Relaxed structures from a DFT study of the aqueous cleavage of the Al-N bond of Al(OH)2(H2O)-NHAl(OH)2(H2O) (a cluster model of AlN) by HO2⁻ (keeping its O-O bond); 3 further explicit waters

They can include metastable forms and fragments. Learned potentials proposed many of the starting structures.

The reactants' complex (2 Al, 16 H, 1 N and 11 O atoms, charge -1, singlet), relaxed in B3LYP-D4 in a continuum of water:
30
pbc="F F F"
O -2.728 -1.97 -0.357
Al -1.153 -1.244 -0.584
O 0.106 -2.484 -0.491
O -1.114 -0.286 -2.069
N -0.664 -0.06 0.846
Al 0.243 1.571 0.435
O 1.009 1.319 -1.137
O 1.513 1.883 1.615
O -1.072 2.747 0.419
O -3.268 1.674 -0.625
O -2.951 1.619 -2.034
O 2.419 -1.034 -1.073
O 3.01 -0.469 1.595
O 1.251 -2.647 2.046
H 0.839 -2.679 1.152
H 0.01 -3.286 -1.023
H -2.47 2.141 -0.235
H -0.329 0.298 -2.08
H -0.105 -0.593 1.523
H 1.466 2.059 -1.559
H 1.244 2.149 2.505
H -0.888 3.654 0.138
H -1.519 0.188 1.356
H -2.289 0.861 -2.082
H 1.968 -0.161 -1.178
H 1.667 -1.651 -0.911
H 2.517 0.381 1.69
H 2.918 -0.68 0.635
H 1.872 -1.888 1.987
H -3.503 -1.411 -0.506

The products' complex (2 Al, 16 H, 1 N and 11 O atoms, charge -1, singlet), relaxed in B3LYP-D4 in a continuum of water:
30
pbc="F F F"
O 0.449 -1.512 2.334
Al 0.981 -0.199 1.317
O 2.549 0.45 1.783
O -0.121 1.159 1.176
N 1.141 -0.942 -0.475
Al -2.755 -1.295 0.325
O -2.006 -2.475 1.405
O -2.722 0.294 1.086
O -4.408 -1.667 -0.139
O -1.639 -1.245 -1.09
O -2.098 -0.216 -2.02
O 3.436 2.309 0.05
O -0.461 1.852 -1.428
O 2.185 1.337 -2.159
H -0.405 -1.918 2.062
H 3.26 -0.176 1.976
H 1.669 -1.818 -0.506
H -1.074 0.908 1.249
H 0.18 -1.139 -0.821
H -2.011 -3.404 1.139
H -3.325 0.458 1.822
H 1.577 -0.297 -1.149
H -4.582 -2.54 -0.515
H -1.479 0.544 -1.821
H 3.074 3.159 0.342
H 3.123 1.648 0.727
H 0.428 1.722 -1.825
H -0.311 1.67 -0.461
H 2.656 1.575 -2.97
H 2.689 1.757 -1.414

An intermediate (2 Al, 16 H, 1 N and 11 O atoms, charge -1, singlet), relaxed in B3LYP-D4 in a continuum of water:
30
pbc="F F F"
O 1.175 1.918 -0.575
Al 1.271 0.272 -1.2
O 0.684 0.167 -2.859
O 2.88 -0.346 -0.835
N 0.134 -0.973 -0.296
Al -1.189 -0.383 0.933
O -2.301 -1.737 1.065
O -1.896 1.085 0.28
O -2.067 0.522 -2.451
O -0.363 0.041 2.47
O 0.41 -1.142 2.854
O -2.979 -2.05 -1.66
O 2.858 -0.33 1.946
O 1.455 2.101 2.127
H 0.379 2.419 -0.802
H 1.021 0.807 -3.501
H 1.38 2.12 1.138
H 3.644 0.175 -1.12
H 0.731 -1.647 0.197
H -3.077 -1.638 1.633
H -2.754 1.372 0.622
H -1.119 0.405 -2.698
H -2.033 0.815 -1.509
H -0.346 -1.528 -1.013
H -2.811 -2.006 -0.692
H -2.669 -1.178 -1.992
H 1.323 -0.912 2.523
H 2.93 -0.412 0.963
H 2.579 0.605 2.075
H 0.749 1.46 2.375

A reactant or product on its own (7 H and 5 O atoms, charge -1, singlet), relaxed in B3LYP-D4 in a continuum of water:
12
pbc="F F F"
O 0.348 1.31 -1.41
O -1.917 -0.345 -1.368
O -0.899 -1.429 1.011
O 1 0.328 0.893
O 2.192 -0.479 0.603
H 0.202 2.259 -1.289
H 0.634 0.961 -0.49
H -1.182 0.3 -1.484
H -1.679 -0.789 -0.522
H -0.142 -0.74 1.014
H -1.404 -1.256 1.819
H 2.848 -0.12 1.222
